Relaxed surfaces of TaIn5Rh6 (P4/mmm)

Miller indices refer to the conventional cell with roughly a = 4.4 Å, c = 10.3 Å. A slab's termination, or an adsorbate's site, needn't be the most stable one. Unless it was free, the lattice is the bulk crystal's, which may come from another functional.

A (113) slab (20 In, 24 Rh and 4 Ta atoms), relaxed in RPBE:
48
Lattice="6.242 0 0 3.121 14.1584 0 0 0 22.0779" pbc="T T F"
In 3.121 12.291 7.126
In 3.121 2.848 7.34
In 6.242 2.912 7.338
In 3.121 7.593 7.333
In 6.242 7.584 7.328
Rh 1.606 0.36 7.678
Rh 4.636 0.36 7.678
Rh 1.571 5.235 7.655
Rh 4.67 5.236 7.655
Rh 4.649 10.015 7.708
Rh 7.836 10.015 7.709
Ta 6.242 12.403 7.793
In 6.242 5.409 9.838
Ta 3.121 10.082 9.788
Rh 4.644 12.37 9.82
Rh 7.84 12.37 9.819
In 3.121 0.726 9.919
In 6.242 0.68 9.881
Rh 1.546 3.045 9.877
Rh 4.697 3.044 9.877
In 3.121 5.401 9.88
In 6.242 10.051 9.89
Rh 4.68 7.782 9.967
Rh 7.804 7.782 9.967
Rh 4.683 10.215 12.111
Rh 7.801 10.215 12.111
Rh 1.545 0.794 12.201
Rh 4.697 0.794 12.201
In 3.121 3.112 12.159
In 6.242 3.158 12.197
In 3.121 7.946 12.188
In 3.121 12.588 12.24
In 6.242 12.596 12.198
Rh 1.523 5.627 12.259
Rh 4.719 5.627 12.258
Ta 6.242 7.915 12.289
Ta 3.121 5.594 14.285
Rh 1.606 3.478 14.4
Rh 4.636 3.479 14.4
Rh 4.714 7.982 14.37
Rh 7.769 7.982 14.369
Rh 4.693 12.761 14.423
Rh 7.792 12.762 14.422
In 6.242 0.927 14.74
In 3.121 0.991 14.738
In 3.121 10.413 14.75
In 6.242 10.404 14.745
In 6.242 5.706 14.952

A (113) slab with H added as an adsorbate (1 H, 20 In, 24 Rh and 4 Ta atoms), relaxed in RPBE with the first 24 atoms held:
49
Lattice="6.242 0 0 3.121 14.1584 0 0 0 22.0779" pbc="T T F"
In 3.121 12.291 5.876
In 3.121 2.848 6.09
In 6.242 2.912 6.088
In 3.121 7.593 6.083
In 6.242 7.584 6.078
Rh 1.606 0.36 6.428
Rh 4.636 0.36 6.428
Rh 1.571 5.235 6.405
Rh 4.67 5.236 6.405
Rh 4.649 10.015 6.458
Rh 7.836 10.015 6.459
Ta 6.242 12.403 6.543
Ta 3.121 10.082 8.538
In 6.242 0.68 8.631
Rh 1.546 3.045 8.627
Rh 4.697 3.044 8.627
In 3.121 5.401 8.63
In 6.242 5.409 8.588
In 6.242 10.051 8.64
Rh 4.644 12.37 8.57
Rh 7.84 12.37 8.569
In 3.121 0.726 8.669
Rh 4.68 7.782 8.717
Rh 7.804 7.782 8.717
In 3.121 3.132 10.909
In 6.242 3.162 10.936
In 3.122 7.933 10.919
Rh 4.676 10.21 10.873
Rh 7.808 10.208 10.872
In 6.241 12.599 10.94
Rh 1.549 0.81 10.952
Rh 4.692 0.809 10.952
Rh 1.519 5.634 11.012
Rh 4.722 5.635 11.014
Ta 6.242 7.937 11.045
In 3.121 12.606 10.983
Rh 1.597 3.467 13.146
Rh 4.646 3.464 13.146
Ta 3.122 5.549 13.056
Rh 4.658 8.027 13.138
Rh 7.828 8.026 13.139
Rh 4.699 12.772 13.166
Rh 7.784 12.772 13.166
In 6.241 0.928 13.494
In 3.121 0.991 13.483
In 6.242 10.406 13.472
In 3.122 10.466 13.486
In 6.241 5.734 13.641
H 3.119 7.294 14.082

A (113) slab with H added as an adsorbate (1 H, 20 In, 24 Rh and 4 Ta atoms), relaxed in RPBE with the first 24 atoms held:
49
Lattice="6.242 0 0 3.121 14.1584 0 0 0 22.0779" pbc="T T F"
In 3.121 12.291 5.876
In 3.121 2.848 6.09
In 6.242 2.912 6.088
In 3.121 7.593 6.083
In 6.242 7.584 6.078
Rh 1.606 0.36 6.428
Rh 4.636 0.36 6.428
Rh 1.571 5.235 6.405
Rh 4.67 5.236 6.405
Rh 4.649 10.015 6.458
Rh 7.836 10.015 6.459
Ta 6.242 12.403 6.543
Ta 3.121 10.082 8.538
In 6.242 0.68 8.631
Rh 1.546 3.045 8.627
Rh 4.697 3.044 8.627
In 3.121 5.401 8.63
In 6.242 5.409 8.588
In 6.242 10.051 8.64
Rh 4.644 12.37 8.57
Rh 7.84 12.37 8.569
In 3.121 0.726 8.669
Rh 4.68 7.782 8.717
Rh 7.804 7.782 8.717
In 3.121 3.093 10.905
In 3.121 7.941 10.935
Rh 4.693 10.191 10.866
Rh 7.791 10.19 10.865
In 6.241 12.57 10.948
Rh 1.549 0.775 10.952
Rh 4.692 0.772 10.953
In 6.241 3.131 10.954
Rh 1.537 5.587 11.008
Rh 4.706 5.591 11.012
Ta 6.242 7.889 11.023
In 3.12 12.559 10.979
Ta 3.119 5.635 13.022
Rh 4.715 7.895 13.122
Rh 7.773 7.894 13.124
Rh 1.623 3.327 13.176
Rh 4.62 3.321 13.177
Rh 4.671 12.676 13.168
Rh 7.81 12.673 13.168
In 3.12 0.839 13.445
In 6.241 0.863 13.5
In 3.122 10.322 13.506
In 6.241 10.345 13.493
In 6.24 5.582 13.665
H 3.12 3.871 14.103

A (113) slab with H added as an adsorbate (1 H, 20 In, 24 Rh and 4 Ta atoms), relaxed in RPBE with the first 24 atoms held:
49
Lattice="6.242 0 0 3.121 14.1584 0 0 0 22.0779" pbc="T T F"
In 3.121 12.291 5.876
In 3.121 2.848 6.09
In 6.242 2.912 6.088
In 3.121 7.593 6.083
In 6.242 7.584 6.078
Rh 1.606 0.36 6.428
Rh 4.636 0.36 6.428
Rh 1.571 5.235 6.405
Rh 4.67 5.236 6.405
Rh 4.649 10.015 6.458
Rh 7.836 10.015 6.459
Ta 6.242 12.403 6.543
Ta 3.121 10.082 8.538
In 6.242 0.68 8.631
Rh 1.546 3.045 8.627
Rh 4.697 3.044 8.627
In 3.121 5.401 8.63
In 6.242 5.409 8.588
In 6.242 10.051 8.64
Rh 4.644 12.37 8.57
Rh 7.84 12.37 8.569
In 3.121 0.726 8.669
Rh 4.68 7.782 8.717
Rh 7.804 7.782 8.717
Rh 1.544 0.747 10.936
In 3.119 3.098 10.91
In 6.244 3.148 10.945
In 3.122 7.946 10.938
Rh 4.693 10.219 10.872
Rh 7.801 10.221 10.859
In 6.254 12.592 10.94
Rh 4.699 0.776 10.958
Rh 1.523 5.624 11.008
Rh 4.719 5.628 11.014
Ta 6.243 7.909 11.042
In 3.122 12.579 11.004
Ta 3.116 5.585 13.037
Rh 1.609 3.473 13.147
Rh 4.637 3.463 13.148
Rh 4.721 7.975 13.119
Rh 7.777 7.959 13.127
Rh 7.789 12.734 13.181
Rh 4.733 12.76 13.256
In 6.254 0.92 13.488
In 3.123 0.986 13.497
In 3.134 10.385 13.466
In 6.247 10.378 13.488
In 6.236 5.69 13.7
H 4.753 12.391 14.81

A (113) slab with S added as an adsorbate (20 In, 24 Rh, 1 S and 4 Ta atoms), relaxed in RPBE with the first 24 atoms held:
49
Lattice="6.242 0 0 3.121 14.1584 0 0 0 22.0779" pbc="T T F"
In 3.121 12.291 5.876
In 3.121 2.848 6.09
In 6.242 2.912 6.088
In 3.121 7.593 6.083
In 6.242 7.584 6.078
Rh 1.606 0.36 6.428
Rh 4.636 0.36 6.428
Rh 1.571 5.235 6.405
Rh 4.67 5.236 6.405
Rh 4.649 10.015 6.458
Rh 7.836 10.015 6.459
Ta 6.242 12.403 6.543
Ta 3.121 10.082 8.538
In 6.242 0.68 8.631
Rh 1.546 3.045 8.627
Rh 4.697 3.044 8.627
In 3.121 5.401 8.63
In 6.242 5.409 8.588
In 6.242 10.051 8.64
Rh 4.644 12.37 8.57
Rh 7.84 12.37 8.569
In 3.121 0.726 8.669
Rh 4.68 7.782 8.717
Rh 7.804 7.782 8.717
In 3.121 3.085 10.914
In 3.121 7.901 10.937
Rh 4.692 10.16 10.867
Rh 7.792 10.16 10.868
In 6.241 12.548 10.94
Rh 1.543 0.76 10.955
Rh 4.698 0.76 10.956
In 6.241 3.116 10.961
Rh 1.548 5.547 11.002
Rh 4.694 5.549 11.004
Ta 6.242 7.848 11.002
In 3.121 12.537 10.964
Ta 3.12 5.671 13.118
Rh 4.731 7.86 13.121
Rh 7.753 7.862 13.121
Rh 1.645 3.174 13.197
Rh 4.596 3.173 13.199
Rh 4.666 12.588 13.157
Rh 7.817 12.586 13.157
In 3.121 0.713 13.427
In 6.241 0.779 13.497
In 6.241 5.508 13.532
In 3.122 10.261 13.49
In 6.241 10.287 13.52
S 3.119 4.063 14.861

A (113) slab with S added as an adsorbate (20 In, 24 Rh, 1 S and 4 Ta atoms), relaxed in RPBE with the first 24 atoms held:
49
Lattice="6.242 0 0 3.121 14.1584 0 0 0 22.0779" pbc="T T F"
In 3.121 12.291 5.876
In 3.121 2.848 6.09
In 6.242 2.912 6.088
In 3.121 7.593 6.083
In 6.242 7.584 6.078
Rh 1.606 0.36 6.428
Rh 4.636 0.36 6.428
Rh 1.571 5.235 6.405
Rh 4.67 5.236 6.405
Rh 4.649 10.015 6.458
Rh 7.836 10.015 6.459
Ta 6.242 12.403 6.543
Ta 3.121 10.082 8.538
In 6.242 0.68 8.631
Rh 1.546 3.045 8.627
Rh 4.697 3.044 8.627
In 3.121 5.401 8.63
In 6.242 5.409 8.588
In 6.242 10.051 8.64
Rh 4.644 12.37 8.57
Rh 7.84 12.37 8.569
In 3.121 0.726 8.669
Rh 4.68 7.782 8.717
Rh 7.804 7.782 8.717
In 3.121 3.141 10.905
In 6.242 3.163 10.914
In 3.123 7.914 10.922
Rh 4.675 10.2 10.87
Rh 7.809 10.198 10.87
In 6.242 12.595 10.932
Rh 1.552 0.812 10.955
Rh 4.69 0.811 10.955
Rh 1.528 5.644 11.019
Rh 4.715 5.643 11.02
Ta 6.243 7.937 11.029
In 3.121 12.608 10.978
Rh 1.573 3.399 13.134
Rh 4.668 3.394 13.134
Ta 3.123 5.449 13.143
Rh 4.622 8.086 13.136
Rh 7.865 8.083 13.135
Rh 4.702 12.777 13.16
Rh 7.781 12.778 13.16
In 6.242 0.919 13.52
In 3.12 0.973 13.484
In 6.243 5.709 13.517
In 6.242 10.407 13.46
In 3.121 10.508 13.488
S 3.125 7.079 14.852
